Relaxed structures: amorphous SiO2/HfO2 with an oxide layer of 75% Sr and 25% U

Each slab has the added oxide between SiO2 below and HfO2 above. Learned potentials melted, quenched and relaxed it. DFT then relaxed only its middle, for up to 12 steps.

A slab (Hf24O108Si24Sr6U2), relaxed in r2SCAN:
164
Lattice="10.5 0 0 0 10.5 0 0 0 30" pbc="T T F"
O 0.125 0.099 5.477
O 0.422 7.996 5.534
O 2.744 9.601 5.684
O 8.546 9.056 5.78
O 8.246 1.367 5.901
Si 1.164 9.407 5.942
O 8.871 6.288 6.044
O 7.656 3.997 6.085
Si 9.131 0.048 6.184
Si 9.46 7.758 6.264
O 4.395 0.877 6.633
O 6.388 6.367 6.621
O 4.925 8.612 6.699
Si 7.702 5.45 6.82
Si 7.792 2.586 6.891
Si 3.871 9.848 6.868
O 3.899 6.18 7.341
O 3.931 3.467 7.445
Si 5.206 7.167 7.381
O 6.352 2.299 7.545
O 1.158 9.436 7.554
Si 4.771 2.083 7.677
O 9.299 10.493 7.813
O 9.624 7.905 7.9
O 8.867 2.793 8.102
Si 3.706 4.853 8.277
O 7.91 5.144 8.425
Si 10.282 9.322 8.36
O 3.472 9.816 8.456
O 5.641 7.363 8.946
O 2.251 5.004 8.975
O 4.45 1.598 9.19
Si 8.786 3.986 9.213
O 4.822 4.688 9.42
O 10.133 4.851 9.509
Si 3.481 0.403 9.639
O 2.018 0.994 9.922
O 0.011 9.288 9.934
Si 1.146 4.681 10.091
Si 6.374 7.319 10.421
O 8.098 3.611 10.62
O 1.071 3.205 10.665
O 7.898 7.668 10.684
Si 4.952 4.768 11.021
O 4.04 10.217 10.967
Si 1.375 1.753 11.215
O 6.081 5.918 11.243
O 3.133 7.484 11.21
O 1.202 5.704 11.336
O 5.595 8.399 11.372
Si 0.32 9.844 11.421
O 10.469 0.943 11.489
O 7.175 1.266 11.615
Si 4.019 8.754 11.641
Si 7.158 2.804 11.743
O 5.613 3.427 11.678
O 3.519 4.95 11.738
Sr 9.234 6.202 11.953
O 1.788 9.689 12.034
Si 2.489 6.374 12.275
O 9.837 8.977 12.427
O 2.283 1.864 12.532
Sr 7.375 9.708 12.57
O 1.188 7.175 13.131
O 7.72 3.387 13.181
O 3.963 8.914 13.259
O 3.43 6.3 13.673
Si 0.16 8.262 13.747
O 4.405 0.994 13.846
U 2.723 0.173 13.932
Sr 4.094 3.51 13.974
O 9.422 7.512 14.466
O 0.884 9.494 14.531
Si 7.716 3.024 14.787
O 8.157 1.43 14.975
O 6.014 8.634 15.021
U 4.295 7.661 15.139
O 2.179 1.666 15.231
O 8.912 3.954 15.408
O 6.324 3.463 15.473
O 5.538 6.137 15.643
O 3.296 9.467 15.611
O 2.633 6.941 16.182
O 3.737 3.99 16.343
Si 8.873 0.948 16.412
O 0.792 4.399 16.431
Sr 7.901 7.722 16.365
O 10.183 1.962 16.565
Si 9.93 3.592 16.64
O 9.275 9.908 16.647
Sr 1.105 8.909 16.945
O 4.509 1.316 17.072
Hf 2.697 1.899 17.102
Hf 5.675 4.701 17.14
Hf 2.413 5.227 17.289
O 7.829 1.424 17.543
O 9.229 3.929 18.042
O 6.936 6.049 18.02
O 1.94 0.338 18.122
O 4.235 5.711 18.215
Hf 5.991 1.172 18.314
O 2.345 3.374 18.455
O 6.079 3.249 18.614
O 1.829 6.387 18.909
O 6.861 9.937 18.893
O 9.224 6.848 19.318
O 4.231 9.896 19.288
Sr 9.193 10.303 19.648
O 0.669 8.845 19.682
O 0.166 1.982 19.9
Hf 9.276 3.378 19.936
Hf 2.416 10.05 19.935
Hf 7.223 6.524 19.951
O 5.496 7.662 19.978
Hf 3.893 6.413 20.098
Hf 0.378 6.826 20.245
O 5.518 1.334 20.331
Hf 1.75 3.158 20.319
O 0.281 4.655 20.456
O 5.537 5.17 20.487
Hf 5.835 9.583 20.499
O 7.973 1.929 20.646
Hf 6.094 3.232 20.663
O 2.671 1.385 20.801
O 7.909 4.695 20.779
O 2.918 4.782 20.849
O 2.896 8.159 20.805
O 7.719 8.427 20.852
O 4.308 3.125 22.402
O 9.559 3.121 22.41
O 4.307 6.617 22.399
O 9.56 6.616 22.409
O 4.308 10.118 22.397
O 9.56 10.119 22.409
O 1.778 3.121 22.59
O 7.033 3.12 22.599
O 1.778 6.615 22.595
O 7.032 6.619 22.602
O 1.781 10.118 22.595
O 7.032 10.119 22.599
Hf 2.897 1.37 22.877
Hf 8.15 1.369 22.89
Hf 2.898 4.869 22.882
Hf 8.15 4.871 22.893
Hf 2.896 8.367 22.879
Hf 8.148 8.369 22.891
Hf 0.316 3.118 23.991
Hf 5.562 3.119 23.987
Hf 0.313 6.616 23.993
Hf 5.557 6.618 23.988
Hf 0.315 10.117 23.99
Hf 5.558 10.118 23.984
O 1.462 1.371 24.406
O 4.265 1.37 24.351
O 6.706 1.369 24.411
O 9.52 1.369 24.364
O 1.462 4.864 24.413
O 4.264 4.878 24.36
O 6.706 4.867 24.415
O 9.517 4.875 24.37
O 1.463 8.366 24.412
O 4.265 8.37 24.352
O 6.707 8.369 24.415
O 9.521 8.37 24.363

A slab (Hf24O108Si24Sr6U2), relaxed in r2SCAN:
164
Lattice="10.5 0 0 0 10.5 0 0 0 29" pbc="T T F"
O 7.008 1.477 5.012
O 7.602 4.289 5.045
O 7.91 9.407 5.098
O 3.692 1.853 5.213
O 3.615 4.779 5.313
O 8.846 6.849 5.271
O 2.352 7.379 5.388
O 5.194 10.15 5.416
O 0.074 8.82 5.621
O 2.514 9.981 5.714
Si 6.789 10.482 5.657
Si 7.038 2.917 5.782
Si 9.007 8.393 5.823
Si 7.943 5.652 5.918
Si 3.836 0.393 5.966
Si 3.943 3.288 5.967
Si 2.973 6.073 6.135
Si 1.629 8.667 6.109
O 6.534 6.389 6.23
O 5.534 3.272 6.323
O 8.116 2.613 6.948
O 1.665 5.462 6.886
O 4.109 6.675 7.141
O 2.869 3.189 7.197
O 8.678 5.124 7.282
O 6.96 10.434 7.277
O 8.649 8.45 7.422
O 0.127 3.354 7.5
O 3.984 0.674 7.572
Si 5.672 6.67 7.561
Si 1.584 4.051 7.665
O 1.655 8.47 7.735
Si 9.042 3.619 7.796
Si 7.398 9.168 8.198
O 6.181 8.06 8.257
O 5.913 5.393 8.529
Si 3.835 0.367 9.157
O 1.854 4.407 9.245
Si 1.703 8.553 9.317
O 8.796 3.506 9.365
O 2.619 9.864 9.558
O 7.935 9.61 9.652
O 2.134 7.036 9.77
O 5.077 10.108 9.922
O 3.714 1.765 9.973
Si 1.384 5.635 10.17
O 10.243 5.614 10.163
O 0.391 8.794 10.243
Si 9.21 4.438 10.625
Sr 5.714 5.882 10.75
Si 7.898 10.054 11.209
O 5.532 3.268 11.339
O 7.807 4.896 11.321
O 7.702 1.149 11.403
Si 4.226 2.243 11.452
Si 5.103 9.931 11.548
O 1.837 5.401 11.707
O 9.683 3.41 11.77
Si 0.119 8.766 11.847
O 6.573 9.333 11.871
O 9.208 9.529 12.015
O 3.934 8.981 12.123
O 4.878 0.901 12.235
O 3.071 2.829 12.345
U 7.398 2.968 12.47
O 0.063 7.26 12.496
O 1.361 9.496 12.641
Si 1.252 6.255 13.015
O 5.858 5.97 13.247
Si 2.753 8.842 13.259
Sr 0.845 2.749 13.425
O 2.54 7.227 13.356
O 8.652 2.275 13.779
Sr 3.666 4.628 13.865
O 6.137 3 13.96
O 1.11 5.133 14.114
Si 5.905 6.824 14.596
O 5.488 8.373 14.7
O 3.098 9.466 14.698
Sr 4.647 0.852 15.225
O 3.046 2.715 15.332
O 4.666 6.16 15.532
O 7.298 6.451 15.51
O 9.074 10.484 15.474
O 0.361 2.193 15.788
U 8.78 1.719 16.019
Sr 6.163 4.221 16.211
O 2.014 7.454 16.203
Hf 3.997 8.094 16.209
O 8.505 3.49 16.381
O 6.474 1.759 16.695
Hf 1.969 2.716 16.952
Si 7.432 6.915 17.101
Sr 0.338 9.515 17.129
O 5.981 7.613 17.303
O 4.572 9.718 17.285
O 8.73 7.797 17.516
O 3.039 4.542 17.59
Hf 1.743 6.152 17.642
O 0.493 4.426 17.791
O 1.596 0.945 17.88
O 3.824 1.854 17.928
O 9.246 0.875 17.958
O 7.494 5.546 18.046
O 3.417 7.419 18.319
Hf 5.737 1.833 18.537
O 5.477 3.928 18.494
O 0.663 7.543 18.785
Hf 5.658 8.893 18.865
O 6.693 0.107 19.182
Hf 2.702 0.975 19.55
Hf 3.628 4.2 19.531
O 7.302 2.703 19.649
O 7.077 7.678 19.642
Hf 9.043 7.668 19.584
O 1.963 2.9 19.683
Hf 0.354 4.179 19.73
Hf 6.805 4.724 19.74
Hf 8.567 0.933 19.759
O 2.016 5.594 19.816
O 1.732 9.763 19.881
Hf 2.425 7.979 19.952
O 9.586 5.772 20.238
O 4.256 9.292 20.218
O 9.435 9.531 20.18
O 4.44 2.315 20.274
O 9.872 2.464 20.272
O 4.988 5.617 20.265
O 3.198 0.688 21.897
O 8.447 0.67 21.896
O 3.198 4.181 21.89
O 8.447 4.171 21.891
O 3.197 7.69 21.893
O 8.447 7.674 21.894
O 0.477 0.681 22.092
O 5.727 0.679 22.089
O 0.477 4.178 22.092
O 5.726 4.178 22.086
O 0.475 7.683 22.093
O 5.726 7.682 22.088
Hf 4.611 2.429 22.375
Hf 9.863 2.428 22.378
Hf 4.615 5.93 22.372
Hf 9.865 5.928 22.377
Hf 4.61 9.431 22.379
Hf 9.861 9.43 22.381
Hf 1.947 0.683 23.483
Hf 7.196 0.674 23.48
Hf 1.952 4.181 23.478
Hf 7.199 4.173 23.476
Hf 1.949 7.684 23.48
Hf 7.198 7.674 23.479
O 8.492 2.422 23.849
O 3.248 5.934 23.844
O 8.496 5.918 23.849
O 0.802 2.433 23.908
O 3.245 2.437 23.852
O 6.05 2.427 23.903
O 0.807 5.933 23.903
O 6.054 5.927 23.9
O 0.8 9.435 23.909
O 3.243 9.435 23.854
O 6.049 9.427 23.907
O 8.492 9.419 23.855

A slab (Hf24O108Si24Sr6U2), relaxed in r2SCAN:
164
Lattice="10.5 0 0 0 10.5 0 0 0 30" pbc="T T F"
O 0.666 5.363 5.397
O 9.705 2.914 5.479
O 4.953 0.424 5.837
O 2.442 7.147 5.766
O 10.183 0.298 5.906
O 7.594 1.298 5.917
O 0.193 8.203 6.003
O 2.316 9.972 6.003
Si 10.303 4.247 6.212
O 4.221 5.457 6.245
Si 0.956 6.766 6.22
Si 9.18 1.547 6.255
O 5.508 2.968 6.372
Si 6.073 1.426 6.519
O 6.653 5.391 6.51
O 4.506 8.368 6.465
Si 0.749 9.684 6.469
Si 3.874 9.891 6.54
O 9.153 5.271 6.671
Si 3.725 6.947 6.702
Si 5.353 4.503 6.889
O 0.578 3.699 7.534
Si 7.882 5.614 7.516
O 0.909 6.389 7.819
O 9.308 1.839 7.854
O 6.154 0.969 8.085
O 0.769 9.697 8.102
O 3.804 10.355 8.104
O 7.91 7.113 8.166
O 3.369 6.848 8.299
O 5.13 4.514 8.511
Si 10.492 2.656 8.629
O 7.689 4.542 8.737
O 1.204 1.643 9.007
Si 2.011 6.292 9.005
Si 4.909 0.551 9.054
O 4.131 2.132 9.327
Si 0.812 0.111 9.435
O 2.623 4.652 9.406
Si 4.001 3.747 9.561
Si 7.679 7.215 9.792
O 9.942 3.418 9.911
Si 6.504 4.534 9.964
O 9.813 0.164 10.087
O 7.119 8.654 10.159
O 6.496 6.156 10.265
O 5.437 0.013 10.442
O 1.541 6.962 10.358
O 8.996 6.759 10.594
O 1.839 10.143 10.58
O 5.021 4.186 10.764
O 7.386 3.506 10.911
Si 8.955 3.363 11.2
Si 6.521 9.626 11.339
Si 9.375 0.4 11.643
O 7.846 10.454 11.855
O 9.401 2.009 11.978
Si 1.619 6.939 12.037
O 9.491 4.588 12.091
Si 9.173 6.215 12.147
Si 1.664 9.94 12.212
Sr 5.069 6.622 12.36
O 2.645 5.819 12.481
O 2.123 8.417 12.495
O 0.055 10.198 12.512
O 0.1 6.824 12.591
O 5.783 8.958 12.555
Sr 1.272 3.561 12.774
O 2.619 0.421 13.014
O 7.853 6.435 12.985
O 3.299 2.865 13.668
Si 2.872 1.464 14.315
O 5.395 6.114 14.591
O 1.019 4.671 14.703
O 1.373 1.574 14.964
Sr 6.05 9.9 15.115
Sr 3.408 4.81 15.209
O 4.028 0.909 15.316
O 7.44 4.106 15.35
U 7.335 6.022 15.268
O 7.503 7.925 15.519
O 7.724 1.235 15.671
O 9.465 5.946 15.736
Si 0.131 4.838 16.008
O 9.955 3.392 16.461
Hf 0.937 1.94 16.941
O 2.725 3.078 16.87
O 5.719 3.002 17.049
U 7.791 2.385 17.103
O 1.067 5.464 17.201
Hf 4.134 1.619 17.328
O 5.644 0.214 17.409
O 2.321 0.457 17.405
O 6.98 5.99 17.4
O 3.948 5.524 17.49
Sr 9.463 7.507 17.528
O 9.918 0.831 17.657
Hf 5.594 4.887 18.323
Hf 2.381 4.696 18.567
O 7.665 3.593 18.676
O 1 3.145 18.781
O 0.669 8.798 18.835
O 7.708 1.097 18.872
O 4.128 3.51 19.046
O 4.223 8.795 18.963
O 7.865 9.052 18.956
Hf 2.424 9.916 19.136
Hf 6.068 10.048 19.315
O 3.915 0.898 19.355
Hf 9.526 10.259 19.445
O 9.9 6.422 19.64
O 5.443 6.093 19.903
O 2.415 6.284 19.936
O 1.109 0.617 20.023
Sr 7.707 6.943 20.463
Hf 0.685 7.503 20.519
Hf 4.183 7.514 20.52
Hf 0.567 2.448 20.63
Hf 7.712 2.404 20.57
O 6.051 1.052 20.7
Hf 4.375 2.383 20.674
O 9.324 1.151 20.817
O 5.825 8.724 20.985
O 2.485 8.783 20.993
O 9.665 8.849 21.037
O 2.451 3.272 21.083
O 6.012 3.572 21.052
O 9.394 3.614 21.062
O 0.703 2.344 22.722
O 4.206 2.342 22.718
O 7.705 2.346 22.717
O 0.712 7.595 22.704
O 4.206 7.593 22.715
O 7.705 7.595 22.708
O 0.711 4.869 22.907
O 4.209 4.869 22.907
O 7.709 4.873 22.905
O 0.71 10.124 22.901
O 4.21 10.12 22.914
O 7.707 10.123 22.908
Hf 2.459 3.754 23.201
Hf 5.959 3.755 23.197
Hf 9.458 3.757 23.202
Hf 2.458 9.006 23.193
Hf 5.959 9.007 23.198
Hf 9.459 9.01 23.187
Hf 0.708 1.089 24.302
Hf 4.21 1.092 24.303
Hf 7.709 1.094 24.301
Hf 0.712 6.346 24.291
Hf 4.21 6.34 24.298
Hf 7.71 6.345 24.293
O 2.458 2.386 24.677
O 5.957 2.386 24.672
O 9.452 2.39 24.679
O 2.461 5.196 24.723
O 5.96 5.194 24.721
O 9.461 5.2 24.721
O 2.453 7.638 24.668
O 5.962 7.635 24.67
O 9.46 7.641 24.658
O 2.455 10.444 24.722
O 5.961 10.444 24.729
O 9.461 10.446 24.718

A slab (Hf24O108Si24Sr6U2), relaxed in r2SCAN:
164
Lattice="10.5 0 0 0 10.5 0 0 0 30" pbc="T T F"
O 9.567 7.525 5.35
O 6.724 8.22 5.328
O 1.742 6.793 5.806
O 4.538 7.1 5.849
Si 8.147 7.855 6.118
Si 0.199 6.823 6.328
Si 5.357 8.448 6.267
O 7.968 3.675 6.498
O 10.166 5.298 6.578
Si 3.17 6.574 6.578
O 4.016 9.436 6.609
O 6.979 1.038 6.791
O 5.403 3.307 6.778
O 3.407 5.007 6.829
O 8.493 9.266 6.9
O 7.877 6.436 6.962
Si 6.842 2.643 7.126
Si 8.683 5.002 7.184
O 6.141 8.973 7.624
Si 7.304 10.127 7.611
Si 4.506 4.257 7.745
O 0.11 7.643 7.73
O 3.148 7.397 7.982
Si 3.329 9.028 8.057
O 1.824 9.548 8.307
O 6.963 2.756 8.736
O 5.345 5.358 8.658
O 3.683 3.305 8.756
O 8.854 4.557 8.757
Si 0.592 8.653 8.894
O 7.638 0.006 9.138
O 9.391 1.949 9.384
O 4.172 9.455 9.373
O 10.077 9.801 9.377
Si 8.332 3.195 9.498
Si 9.023 0.415 9.826
Si 5.264 5.719 10.243
Si 3.433 3.338 10.35
O 0.844 7.836 10.274
O 4.758 7.224 10.452
O 1.839 3.66 10.591
Si 4.819 8.797 10.707
O 4.198 4.713 10.923
O 3.924 2.038 11.036
O 6.715 5.678 10.98
O 8.058 3.275 11.075
O 6.319 9.279 11.155
O 8.616 0.276 11.409
O 0.589 5.71 11.705
Si 0.542 7.307 11.779
Si 1.156 4.221 11.924
O 3.849 9.134 11.978
Si 7.258 10.164 12.154
O 10.417 3.245 12.335
O 9.607 7.71 12.424
Si 8.807 3.41 12.51
Si 7.007 5.58 12.579
O 1.622 7.97 12.786
O 6.355 0.731 12.921
O 8.453 4.93 12.944
Sr 3.954 1.04 13.001
O 2.236 4.294 13.133
O 5.836 4.707 13.239
Si 3.144 8.323 13.236
O 7.135 7.035 13.284
O 3.916 6.886 13.415
O 8.003 9.402 13.425
O 8.368 2.356 13.612
Si 8.515 7.847 13.642
Sr 10.182 0.664 13.916
O 1.912 1.265 14.114
U 3.935 4.961 14.137
O 3.222 9.312 14.471
Hf 6.972 1.359 14.839
O 4.118 3.175 14.817
O 8.965 7.521 15.145
Hf 2.385 0.323 15.71
O 2.47 6.069 15.743
O 5.173 0.616 15.756
O 8.451 0.74 15.833
O 4.995 5.491 15.79
O 6.607 2.943 15.89
O 0.65 10.14 15.887
Sr 6.983 6.733 16.601
O 4.745 7.887 16.611
Sr 0.027 6.051 16.742
O 2.812 1.941 16.931
Hf 4.876 2.804 16.946
O 0.277 3.691 16.861
U 3.595 6.354 17.301
Sr 8.589 2.858 17.412
Sr 9.52 9.569 17.388
Hf 5.131 9.839 17.379
O 3.539 4.281 17.53
O 3.088 9.549 17.532
O 6.973 9.09 17.633
Hf 1.705 3.286 18.131
O 6.149 4.098 18.15
O 1.206 7.736 18.188
O 5.265 1.289 18.281
O 8.556 6.11 18.294
Si 2.06 9.038 18.675
O 1.652 5.286 18.75
O 4.826 6.561 18.811
O 8.377 0.698 18.873
O 1.13 10.269 19.039
O 0.192 2.487 19.493
O 5.104 9.503 19.489
Hf 7.255 9.547 19.624
O 2.913 2.331 19.656
Si 6.517 4.075 19.735
O 8.956 8.482 19.685
O 8.049 3.475 19.791
O 2.782 8.267 19.967
Hf 8.416 6.644 20.197
Hf 4.729 1.331 20.285
Hf 1.512 6.541 20.265
Hf 1.438 1.168 20.47
Hf 8.728 1.739 20.482
O 5.489 3.108 20.468
Hf 4.714 7.549 20.582
O 6.67 5.425 20.682
O 6.683 7.899 20.678
O 6.792 0.591 20.924
O 10.197 5.891 20.883
O 3.181 0.244 21.044
O 3.257 5.951 20.974
O 10.126 0.435 21.075
O 1.415 1.619 22.6
O 4.927 1.621 22.597
O 8.421 1.626 22.597
O 1.424 6.869 22.592
O 4.919 6.871 22.595
O 8.419 6.874 22.592
O 1.421 4.34 22.788
O 4.92 4.342 22.785
O 8.42 4.347 22.792
O 1.419 9.592 22.79
O 4.92 9.593 22.794
O 8.419 9.597 22.788
Hf 3.169 0.206 23.08
Hf 6.67 0.212 23.082
Hf 10.169 0.212 23.081
Hf 3.17 5.458 23.075
Hf 6.669 5.46 23.075
Hf 10.172 5.458 23.075
Hf 1.419 2.873 24.183
Hf 4.921 2.874 24.179
Hf 8.42 2.874 24.184
Hf 1.419 8.119 24.178
Hf 4.919 8.121 24.181
Hf 8.419 8.124 24.177
O 3.172 1.577 24.55
O 6.669 6.828 24.549
O 10.172 6.828 24.547
O 6.674 1.579 24.558
O 10.167 1.578 24.558
O 3.171 4.019 24.605
O 6.668 4.022 24.604
O 10.171 4.021 24.607
O 3.17 6.825 24.55
O 3.166 9.268 24.609
O 6.67 9.27 24.607
O 10.168 9.269 24.605

A slab (Hf24O108Si24Sr6U2), relaxed in r2SCAN:
164
Lattice="10.5 0 0 0 10.5 0 0 0 30" pbc="T T F"
O 8.241 4.316 5.401
O 5.349 4.508 5.533
O 0.232 5.026 5.52
O 10.277 2.437 5.922
O 2.716 5.594 5.934
O 0.695 7.567 5.99
Si 9.689 3.949 6.106
Si 6.854 4.629 6.215
O 0.072 10.287 6.169
Si 1.188 6.043 6.338
O 2.595 9.152 6.349
O 8.18 1.117 6.363
Si 3.985 4.705 6.459
O 5.634 1.477 6.582
Si 9.772 1.103 6.721
O 3.477 3.138 6.698
O 6.851 6.189 6.725
Si 0.996 9.025 6.657
O 5.046 8.304 7.162
Si 7.044 1.832 7.277
Si 4.295 1.884 7.395
O 6.988 3.467 7.367
Si 3.743 9.258 7.499
O 3.729 0.395 7.712
O 9.613 4.097 7.734
O 4.532 5.652 7.709
Si 5.669 6.847 7.665
O 0.929 5.877 7.949
O 0.747 9.041 8.268
O 9.845 1.242 8.372
O 7.288 1.22 8.774
O 4.702 2.615 8.779
Si 10.188 5.199 8.772
O 3.22 8.6 8.892
O 8.378 9.146 8.915
O 8.946 6.193 9.056
O 6.398 7.083 9.09
Si 8.633 0.318 9.2
Si 7.959 7.558 9.455
Si 1.734 8.385 9.458
O 3.151 4.443 10.011
O 0.498 4.559 9.98
O 1.772 6.869 10.058
Si 4.195 3.195 10.233
Si 1.886 5.33 10.57
O 1.351 9.302 10.696
O 9.068 0.462 10.787
O 5.489 3.746 11.04
O 7.862 7.831 11.059
O 3.474 2.037 11.152
O 8.225 3.603 11.223
O 5.467 9.33 11.488
Sr 10.457 3.151 11.845
Si 6.849 3.78 11.916
Si 6.791 8.679 11.981
O 1.617 5.13 12.095
Si 1.368 9.229 12.315
Si 9.146 10.419 12.337
O 2.23 0.108 12.64
Si 3.002 1.553 12.658
O 10.278 9.342 12.656
O 7.703 9.852 12.782
O 6.783 5.074 12.921
O 6.662 2.546 13.094
O 2.046 8.057 13.111
O 6.314 7.641 13.176
O 9.572 1.168 13.312
O 2.096 2.62 13.375
O 4.36 1.127 13.549
Sr 4.154 8.939 13.531
Si 6.12 6.194 13.84
O 9.93 3.561 14.19
Sr 2.072 4.886 14.274
O 4.574 5.893 14.312
U 6.144 1.383 14.585
Si 9.725 2.079 14.67
O 5.96 10.089 15.04
O 6.789 6.326 15.328
O 8.214 1.995 15.391
O 5.235 3.03 15.64
O 0.001 1.5 16.022
Sr 8.714 4.816 15.98
O 9.573 7.232 16.085
O 4.562 8.027 16.124
O 0.559 4.881 16.167
Hf 4.989 6.023 16.373
O 8.951 9.671 16.463
O 3.131 1.798 16.672
Si 4.126 3.042 16.829
O 3.459 4.567 16.757
O 1.694 9.717 16.988
O 6.636 1.057 17.064
O 1.867 7.179 17.056
Sr 6.753 8.812 17.139
U 10.401 8.407 17.216
Hf 8.69 1.111 17.26
O 6.388 5.068 17.445
Hf 3.279 8.535 17.56
Hf 1.458 1.316 17.669
Hf 1.455 5.172 17.781
O 9.055 2.814 18.244
O 1.345 3.18 18.322
O 4.517 6.824 18.347
O 4.805 2.936 18.353
O 10.259 0.109 18.457
O 10.412 6.338 18.503
O 4.673 10.01 18.513
O 8.74 8.253 18.843
Hf 5.892 1.193 18.979
O 7.657 0.208 19.206
Hf 6.146 4.485 19.282
O 2.292 0.813 19.448
O 2.601 8.411 19.522
O 2.343 5.463 19.706
O 6.974 2.771 19.897
O 7.871 5.259 19.877
Hf 9.361 6.628 20.125
Hf 8.98 3.25 20.201
Hf 3.702 6.737 20.236
Hf 9.291 10.097 20.169
Sr 2.618 3.143 20.342
Hf 3.591 10.04 20.333
O 4.833 1.176 20.715
O 4.916 5.071 20.711
O 9.913 1.48 20.758
O 10.208 4.787 20.769
O 10.206 8.405 20.839
O 4.831 8.43 20.854
O 3.655 3.158 22.427
O 8.904 3.151 22.428
O 3.654 6.653 22.427
O 8.903 6.655 22.427
O 3.653 10.151 22.426
O 8.903 10.154 22.428
O 0.934 3.152 22.623
O 6.183 3.153 22.625
O 0.932 6.648 22.624
O 6.182 6.654 22.622
O 0.93 10.151 22.624
O 6.183 10.153 22.624
Hf 5.071 1.402 22.908
Hf 10.319 1.403 22.91
Hf 5.069 4.903 22.91
Hf 10.319 4.9 22.91
Hf 5.069 8.404 22.909
Hf 10.318 8.4 22.909
Hf 2.407 3.152 24.013
Hf 7.656 3.152 24.014
Hf 2.406 6.649 24.014
Hf 7.655 6.653 24.012
Hf 2.405 10.15 24.011
Hf 7.657 10.152 24.015
O 1.261 1.402 24.436
O 3.703 1.404 24.379
O 6.511 1.402 24.439
O 8.953 1.405 24.385
O 1.26 4.9 24.44
O 3.702 4.905 24.386
O 6.509 4.904 24.437
O 8.95 4.903 24.382
O 1.262 8.4 24.434
O 3.703 8.402 24.384
O 6.512 8.405 24.436
O 8.954 8.403 24.386

A slab (Hf24O108Si24Sr6U2), relaxed in r2SCAN:
164
Lattice="10.5 0 0 0 10.5 0 0 0 30" pbc="T T F"
O 6.974 1.133 5.498
O 1.548 0.157 5.722
O 4.211 0.313 5.679
O 9.504 0.503 5.688
O 8.792 3.213 5.688
Si 8.408 1.641 6.087
O 10.424 8.464 6.216
Si 5.689 0.572 6.349
O 9.564 5.928 6.336
Si 2.854 0.858 6.394
Si 0.152 10.073 6.382
O 3.076 2.492 6.469
Si 8.686 4.574 6.633
O 7.142 5.053 6.615
O 6.045 9.573 6.843
Si 9.586 7.378 7.113
O 4.683 4.481 7.232
O 8.088 7.968 7.212
O 5.433 1.809 7.385
Si 4.251 2.934 7.531
O 8.391 1.663 7.721
Si 5.97 5.375 7.679
O 5.741 6.997 7.758
Si 6.633 8.383 7.756
O 2.651 0.529 8.005
O 0.215 10.229 8.017
O 0.504 2.255 8.06
O 9.149 4.119 8.127
Si 9.465 2.589 8.523
Si 1.196 0.878 8.639
O 10.138 7.206 8.647
O 3.826 2.789 9.071
O 6.43 4.784 9.114
O 6.766 9.087 9.198
O 1.538 8.702 9.776
Si 0.409 7.664 10.035
O 4.978 0.564 10.136
O 9.464 2.401 10.133
O 1.092 0.932 10.265
Si 4.486 2.134 10.395
Si 6.113 9.888 10.434
Si 6.357 4.582 10.689
O 0.971 6.364 10.873
O 5.6 3.157 10.991
O 9.741 8.254 11.073
O 7.242 0.236 11.184
Si -0.001 1.74 11.199
O 5.673 5.96 11.182
O 5.37 8.737 11.341
Sr 2.847 9.73 11.31
O 7.801 4.418 11.398
O 2.696 4.508 11.488
O 3.384 7.144 11.506
O 3.361 1.969 11.552
Si 2.18 6.034 11.907
Si 4.949 7.216 11.869
O 9.548 0.922 12.226
O 0.885 2.672 12.194
Si 2.483 3.151 12.355
Si 8.074 0.275 12.568
O 8.278 6.679 12.608
Si 9.226 7.984 12.569
Si 8.058 5.1 12.853
O 8.208 9.21 13.01
O 1.53 9.865 13.133
O 1.971 6.09 13.448
O 5.242 7.18 13.453
O 6.579 4.879 13.609
O 7.415 1.104 13.767
O 9.131 4.506 13.841
O 10.313 7.912 13.77
O 2.98 3.215 13.86
Si 0.714 9.211 14.293
Sr 5.374 2.571 14.49
Si 5.887 6.095 14.498
O 3.805 0.561 14.648
Sr 9.669 2.266 14.557
O 10.029 10.218 14.897
O 7.078 6.836 15.318
Sr 2.542 5.067 15.449
O 4.887 5.413 15.521
Sr 7.496 9.503 15.623
O 1.553 9.103 15.755
O 0.284 5.571 15.87
U 8.953 5.747 16.111
O 5.081 9.095 16.11
U 3.64 10.373 16.373
O 8.739 3.753 16.458
O 9.197 7.684 16.592
O 8.971 1.036 16.678
O 5.3 1.392 16.676
O 1.599 1.176 16.787
Hf 0.123 10.343 16.844
Sr 5.366 7.051 17.567
O 7.763 5.91 17.963
O 3.153 5.974 18.036
Hf 8.775 2.422 18.169
O 3.269 8.79 18.166
O 0.227 3.443 18.341
O 6.918 3.434 18.328
O 7.245 8.691 18.316
O 3.561 0.79 18.363
O 3.564 3.278 18.441
O 0.207 8.859 18.356
O 0.079 6.251 18.455
Hf 5.41 2.062 18.672
Hf 1.831 7.255 18.725
Hf 8.873 7.506 18.74
O 10.32 0.963 18.811
Hf 1.832 2.13 18.771
O 7.409 1.04 18.945
O 5.38 5.819 19.679
Hf 3.638 4.79 19.817
Hf 0.067 4.771 19.924
Hf 7.088 4.79 19.85
Hf 3.634 9.885 19.916
Hf 6.916 9.859 19.922
O 5.262 0.619 20.096
Hf 0.276 9.995 20.056
O 1.935 0.66 20.205
O 8.864 3.417 20.23
O 1.886 5.931 20.237
O 8.772 6.059 20.24
O 1.781 3.401 20.396
O 5.339 3.386 20.394
O 1.841 8.602 20.384
O 5.271 8.649 20.374
O 8.884 8.948 20.353
O 3.575 4.562 22.048
O 0.081 9.81 22.044
O 3.578 9.809 22.043
O 7.087 9.809 22.045
O 0.083 4.561 22.051
O 7.086 4.559 22.051
O 0.079 2.033 22.245
O 3.577 2.032 22.243
O 7.083 2.032 22.24
O 0.078 7.28 22.244
O 3.581 7.281 22.243
O 7.079 7.28 22.239
Hf 1.828 3.148 22.534
Hf 5.33 3.146 22.527
Hf 8.831 3.15 22.532
Hf 1.829 8.395 22.525
Hf 5.331 8.396 22.528
Hf 8.83 8.398 22.526
Hf 0.079 0.558 23.631
Hf 3.578 0.557 23.63
Hf 7.082 0.561 23.63
Hf 0.079 5.811 23.637
Hf 3.578 5.81 23.635
Hf 7.079 5.812 23.634
O 1.831 4.514 24.011
O 5.326 4.515 23.998
O 8.834 4.515 24.009
O 1.832 9.761 24
O 5.331 9.764 23.998
O 8.833 9.764 24.001
O 1.828 1.703 24.06
O 5.33 1.705 24.052
O 8.829 1.707 24.059
O 1.828 6.957 24.058
O 5.331 6.957 24.061
O 8.826 6.959 24.057
